Relaxed surfaces of CsTlHg2S4 (I222)

Miller indices refer to the conventional cell with roughly a = 6.6 Å, b = 8.4 Å, c = 9.3 Å. A slab's termination, or an adsorbate's site, needn't be the most stable one. Unless it was free, the lattice is the bulk crystal's, which may come from another functional.

A (010) slab (3 Cs, 6 Hg, 12 S and 3 Tl atoms), relaxed in r2SCAN:
24
Lattice="6.7348 0 0 0 9.1691 0 0 0 27.4097" pbc="T T F"
S 1.506 3.041 8.239
S 5.229 6.128 8.239
Cs 0 0 9.558
Tl 0 4.585 9.593
Hg 3.312 2.984 9.712
Hg 3.422 6.185 9.712
S 5.25 3.014 11.033
S 1.485 6.155 11.033
S 1.863 1.515 12.278
S 4.872 7.654 12.278
Tl 3.367 0 13.705
Hg 0 1.616 13.705
Cs 3.367 4.585 13.705
Hg 0 7.553 13.705
S 4.872 1.515 15.132
S 1.863 7.654 15.132
S 1.485 3.014 16.377
S 5.25 6.155 16.377
Hg 3.422 2.984 17.698
Hg 3.312 6.185 17.698
Tl 0 4.585 17.816
Cs 0 0 17.852
S 5.229 3.041 19.17
S 1.506 6.128 19.17

A (011) slab (6 Cs, 12 Hg, 24 S and 6 Tl atoms), relaxed in r2SCAN:
48
Lattice="6.7348 0 0 0 12.3025 0 0 0 34.7197" pbc="T T F"
Cs 6.688 0.026 8.435
S 1.481 3.128 9.161
S 4.928 9.373 9.212
Hg 3.299 2.181 10.278
Hg 6.707 8.261 10.263
S 5.242 5.552 11.113
Tl 6.733 3.497 11.23
S 1.892 11.6 11.214
S 5.242 1.37 11.311
S 1.889 7.442 11.335
Tl 3.4 9.492 11.266
Hg 3.358 4.717 12.232
Hg 0.022 10.737 12.351
S 1.536 3.657 13.279
S 4.869 9.772 13.358
Cs 3.353 0.687 14.307
Cs 6.715 6.816 14.316
S 4.863 3.885 15.277
S 1.491 10.042 15.285
Hg 0.002 2.895 16.282
Hg 3.364 9.042 16.286
S 5.234 0.035 17.318
S 1.874 6.183 17.33
S 1.874 2.016 17.389
Tl 3.377 4.099 17.36
S 5.234 8.164 17.401
Tl 6.728 10.251 17.36
Hg 0.002 5.304 18.438
Hg 3.364 11.459 18.433
S 4.863 4.314 19.443
S 1.491 10.46 19.435
Cs 6.715 1.382 20.404
Cs 3.353 7.512 20.413
S 1.536 4.542 21.441
S 4.869 10.73 21.362
Hg 0.022 9.764 22.368
Hg 3.358 3.482 22.488
S 1.889 0.756 23.385
S 5.242 6.828 23.409
Tl 6.733 4.702 23.49
S 1.892 8.901 23.506
Tl 3.4 11.009 23.454
S 5.242 2.646 23.607
Hg 3.299 6.018 24.442
Hg 6.707 12.24 24.457
S 4.928 11.129 25.507
S 1.481 5.071 25.559
Cs 6.688 8.172 26.285

A (031) slab (4 Cs, 8 Hg, 16 S and 4 Tl atoms), relaxed in r2SCAN with the first 11 atoms held:
32
Lattice="6.7348 0 0 3.3674 14.352 0 0 0 27.8266" pbc="T T F"
Hg 3.367 2.847 12.142
Tl 6.735 4.393 12.603
Hg 3.367 5.94 13.064
S 8.231 12.114 13.43
S 5.239 2.519 13.52
Cs 6.735 8.787 13.913
S 1.872 0.702 14.307
S 1.496 5.46 14.396
Hg 3.367 11.634 14.762
Tl 6.735 13.18 15.223
Hg 6.735 0.374 15.684
S 4.831 8.847 8.173
Cs 3.226 5.743 8.789
S 8.629 11.915 9.064
Hg 6.653 8.45 9.579
Tl 3.382 10.039 9.928
Hg 6.841 11.511 10.515
S 1.519 3.301 10.765
S 8.59 8.15 10.862
Cs 3.388 14.311 11.388
S 5.2 6.191 11.581
S 4.9 11.044 11.741
S 4.799 6.476 15.898
S 5.24 11.346 16.125
Cs 3.375 3.241 16.68
S 8.627 9.512 16.731
S 8.228 14.295 16.988
Hg 6.73 6.137 17.204
Tl 3.357 7.681 17.777
Hg 6.722 9.2 18.079
S 1.831 5.789 18.599
S 4.959 8.595 19.474
